Relaxed point defects in AgSbSe (Pnma)

Each is one defect in a periodic cell, named by the atoms that it adds and removes. Nearby atoms may have rearranged, and its site needn't be the most stable one. Unless it was free, the lattice is the bulk crystal's, which may come from another functional.

One interstitial S atom (Ag16SSb16Se16), relaxed in r2SCAN+rVV10:
49
Lattice="0 8.5897 -6.3514 0 -8.5897 -6.3514 -12.7042 0 0" pbc="T T T"
Sb -6.159 1.116 -11.847
S -8.558 0.602 -11.72
Se -2.035 1.077 -11.417
Sb -12.224 1.065 -10.522
Ag -4.198 1.116 -9.933
Ag -4.1 -3.156 -9.831
Se -9.174 1.13 -9.634
Ag -8.544 3.584 -8.983
Ag -8.632 -1.357 -8.819
Sb -0.229 -5.365 -8.609
Sb -0.205 -1.007 -8.593
Sb -0.168 3.125 -8.583
Se -4.12 -5.341 -8.383
Se -4.171 -0.995 -8.362
Se -4.178 3.221 -8.341
Se -10.541 -5.295 -7.667
Sb -6.472 -5.289 -7.35
Se -10.738 -1.252 -7.268
Sb -6.481 -1.072 -7.253
Se -10.632 3.34 -7.349
Sb -6.496 3.336 -7.244
Ag -2.139 -5.485 -6.671
Ag -2.16 -1.076 -6.684
Ag -2.133 3.204 -6.699
Ag -10.844 -7.578 -6.557
Ag -2.128 7.599 -6.62
Ag -10.537 1.062 -6.086
Ag -10.558 5.508 -5.868
Ag -10.577 -3.45 -5.845
Sb -6.051 -3.213 -5.37
Sb -6.144 1.13 -5.395
Se -2.176 -3.267 -5.261
Sb -6.087 5.483 -5.334
Se -2.123 1.067 -5.192
Se -2.155 5.371 -5.238
Se -8.437 -3.157 -4.399
Se -8.507 1.116 -4.389
Se -8.465 5.439 -4.331
Sb -12.592 -3.278 -4.109
Sb -12.489 1.065 -4.139
Sb -12.56 5.406 -4.102
Ag -4.163 1.113 -3.552
Ag -4.101 -3.225 -3.474
Ag -8.388 -1.003 -2.867
Ag -8.424 3.256 -2.879
Sb -0.256 -1.105 -2.267
Se -4.054 -1.039 -2.056
Se -10.558 -1.258 -1.384
Sb -6.4 -1.054 -1.026

One interstitial S atom (Ag16SSb16Se16, charge -1, atomic moments summing to 0.7 μB), loosely relaxed in r2SCAN+rVV10:
49
Lattice="0 8.5897 -6.3514 0 -8.5897 -6.3514 -12.7042 0 0" pbc="T T T"
Sb -6.24 1.057 -11.715
Se -2.129 1.031 -11.2
Se -8.648 1.135 -10.795
Sb -12.392 1.059 -10.271
Ag -4.147 -3.329 -9.859
Ag -4.319 0.992 -9.764
Ag -8.623 -0.937 -9.167
Ag -8.599 3.208 -9.162
Sb -0.287 -1.213 -8.473
Se -10.374 -5.345 -8.36
Se -4.261 3.236 -8.379
Sb -0.107 3.216 -8.352
Se -4.234 -1.191 -8.317
Se -3.991 -5.353 -8.171
Se -10.596 -1.266 -7.476
Sb -6.425 -5.367 -7.296
Sb -6.593 -1.08 -7.312
Se -10.459 3.231 -7.301
Sb -6.591 3.223 -7.302
Ag -2.243 3.211 -6.7
Ag -2.242 -1.283 -6.596
Ag -2.235 7.728 -6.602
Ag -1.988 -5.397 -6.489
Ag -10.527 -7.075 -6.311
Ag -10.559 -3.636 -6.288
Ag -10.506 0.913 -6.023
Ag -10.504 5.547 -6.015
S -12.342 -5.384 -5.692
Sb -6.247 -3.201 -5.356
Sb -6.109 1.058 -5.427
Sb -6.106 5.394 -5.433
Se -2.239 1.004 -5.271
Se -2.237 5.432 -5.286
Se -2.129 -3.204 -4.875
Se -8.648 -3.284 -4.419
Se -8.439 0.942 -4.371
Se -8.433 5.5 -4.373
Sb -12.576 0.977 -4.258
Sb -12.581 5.473 -4.261
Sb -12.401 -3.226 -3.932
Ag -4.154 1.214 -3.5
Ag -4.302 -3.113 -3.426
Ag -8.002 3.22 -3.173
Ag -8.64 -1.203 -2.806
Sb -0.198 3.226 -2.503
Sb -0.29 -0.945 -2.134
Se -4.229 -0.936 -1.972
Se -10.609 -0.867 -1.119
Sb -6.589 -1.061 -0.97

One interstitial Ni atom (Ag16NiSb16Se16, charge -2), loosely relaxed in r2SCAN+rVV10:
49
Lattice="0 8.5897 -6.3514 0 -8.5897 -6.3514 -12.7042 0 0" pbc="T T T"
Se -2.181 1.212 -11.577
Se -8.455 0.68 -10.428
Sb -12.61 0.985 -10.421
Ag -4.286 1.122 -9.993
Ag -4.297 -3.451 -9.786
Ag -8.61 3.088 -9.44
Ag -8.433 -1.57 -9.024
Sb -0.344 -1.243 -8.607
Sb -0.211 3.211 -8.573
Se -4.323 -1.071 -8.507
Se -4.287 3.227 -8.374
Se -4.097 -5.309 -7.994
Sb -6.81 -5.384 -7.809
Se -10.657 -1.203 -7.637
Se -10.54 3.264 -7.587
Sb -6.648 3.239 -7.347
Sb -6.525 -1.19 -7.172
Ag -1.635 -5.395 -7.017
Se -9.666 -5.381 -6.67
Ag -2.372 -1.244 -6.741
Ag -2.225 3.194 -6.716
Ag -2.244 7.59 -6.651
Ag -10.78 1.011 -6.237
Ag -10.672 5.496 -6.12
Ag -10.531 -7.681 -5.769
Ag -10.402 -3.027 -5.79
Ni -7.652 -4.861 -5.554
Sb -6.355 -7.125 -5.394
Sb -6.266 1.149 -5.381
Sb -6.274 5.298 -5.356
Se -2.43 0.974 -5.302
Se -2.109 -3.371 -5.204
Sb -5.889 -3.214 -5.235
Se -2.372 5.375 -5.241
Se -8.722 0.966 -4.577
Se -8.687 5.132 -4.432
Sb -0.03 1.044 -4.34
Sb -12.674 5.315 -4.281
Sb -12.513 -3.189 -4.091
Se -8.261 -3.043 -4.078
Ag -4.264 1.438 -3.458
Ag -3.961 -3.064 -3.286
Ag -9.454 2.939 -2.943
Ag -8.42 -0.707 -2.625
Sb -12.348 3.137 -2.459
Sb -0.321 -0.986 -2.278
Se -4.271 -0.847 -1.972
Se -10.652 -0.947 -1.262
Sb -6.538 -0.905 -0.747

One interstitial Ni atom (Ag16NiSb16Se16, charge +1, atomic moments summing to 0.9 μB), relaxed in r2SCAN+rVV10:
49
Lattice="0 8.5897 -6.3514 0 -8.5897 -6.3514 -12.7042 0 0" pbc="T T T"
Sb -6.116 1.089 -11.789
Se -2.171 1.057 -11.53
Se -8.517 1.188 -10.766
Sb -12.533 1.071 -10.487
Ag -4.192 1.081 -9.854
Ag -4.166 -3.211 -9.848
Ag -8.562 -1.051 -9.173
Ag -8.547 3.209 -8.992
Sb -0.24 -1.059 -8.578
Sb -0.229 3.22 -8.588
Sb -0.158 -5.377 -8.497
Se -4.172 -5.367 -8.383
Se -4.174 -1.064 -8.353
Se -4.198 3.238 -8.37
Se -10.376 -5.354 -7.521
Se -10.588 -0.988 -7.538
Se -10.624 3.231 -7.466
Sb -6.526 -5.361 -7.337
Sb -6.531 -1.043 -7.338
Sb -6.502 3.234 -7.247
Ag -2.173 -5.393 -6.696
Ag -2.166 -1.062 -6.656
Ag -2.178 3.214 -6.693
Ag -2.168 7.48 -6.646
Ag -10.621 -7.606 -6.113
Ag -10.595 -3.117 -6.091
Ag -10.57 5.369 -5.951
Ag -10.564 1.103 -5.944
Sb -6.118 -3.212 -5.446
Sb -6.122 1.051 -5.393
Sb -6.12 5.409 -5.384
Ni -9.376 -5.375 -5.317
Se -2.175 -3.233 -5.199
Se -2.153 1.088 -5.167
Se -2.143 5.332 -5.157
Se -8.51 -3.349 -4.404
Se -8.484 0.997 -4.361
Se -8.488 5.439 -4.364
Sb -12.542 -3.221 -4.143
Sb -12.526 1.082 -4.086
Sb -12.516 5.352 -4.076
Ag -4.189 -3.2 -3.517
Ag -4.172 1.069 -3.502
Ag -8.427 3.218 -2.986
Ag -8.54 -1.11 -2.823
Sb -0.25 -1.094 -2.234
Se -4.171 -1.069 -1.996
Se -10.591 -1.144 -1.207
Sb -6.525 -1.088 -0.976

One interstitial Ni atom (Ag16NiSb16Se16, charge +3, atomic moments summing to 2.4 μB), relaxed in r2SCAN+rVV10:
49
Lattice="0 8.5897 -6.3514 0 -8.5897 -6.3514 -12.7042 0 0" pbc="T T T"
Sb -6.137 1.068 -11.795
Se -2.194 1.059 -11.554
Se -8.562 1.196 -10.8
Sb -12.557 1.088 -10.511
Ag -4.15 -3.188 -9.846
Ag -4.192 1.074 -9.849
Ag -8.555 -1.04 -9.196
Ag -8.529 3.222 -9.037
Sb -0.237 -1.031 -8.568
Sb -0.225 3.223 -8.582
Se -4.121 -5.365 -8.41
Sb -0.119 -5.355 -8.414
Se -4.184 3.218 -8.36
Se -4.161 -1.062 -8.346
Se -10.312 -5.355 -7.557
Se -10.583 -0.937 -7.542
Se -10.613 3.236 -7.491
Sb -6.458 -5.376 -7.369
Sb -6.527 -1.051 -7.348
Sb -6.498 3.21 -7.255
Ag -2.195 -5.364 -6.651
Ag -2.176 3.225 -6.669
Ag -2.174 -1.01 -6.617
Ag -2.182 7.464 -6.614
Ag -10.681 -7.639 -6.168
Ag -10.68 -3.084 -6.147
Ag -10.574 1.139 -5.949
Ag -10.559 5.332 -5.939
Sb -6.124 -3.231 -5.449
Sb -6.119 1.035 -5.384
Sb -6.12 5.392 -5.389
Ni -9.607 -5.372 -5.25
Se -2.199 -3.197 -5.202
Se -2.095 1.127 -5.129
Se -2.101 5.323 -5.133
Se -8.546 -3.352 -4.459
Se -8.483 0.981 -4.367
Se -8.476 5.437 -4.352
Sb -12.565 -3.227 -4.153
Sb -12.483 1.104 -4.028
Sb -12.486 5.353 -4.041
Ag -4.194 -3.222 -3.487
Ag -4.142 1.046 -3.493
Ag -8.332 3.202 -3.028
Ag -8.557 -1.126 -2.855
Sb -0.242 -1.105 -2.212
Se -4.173 -1.08 -1.988
Se -10.583 -1.201 -1.201
Sb -6.542 -1.11 -0.999
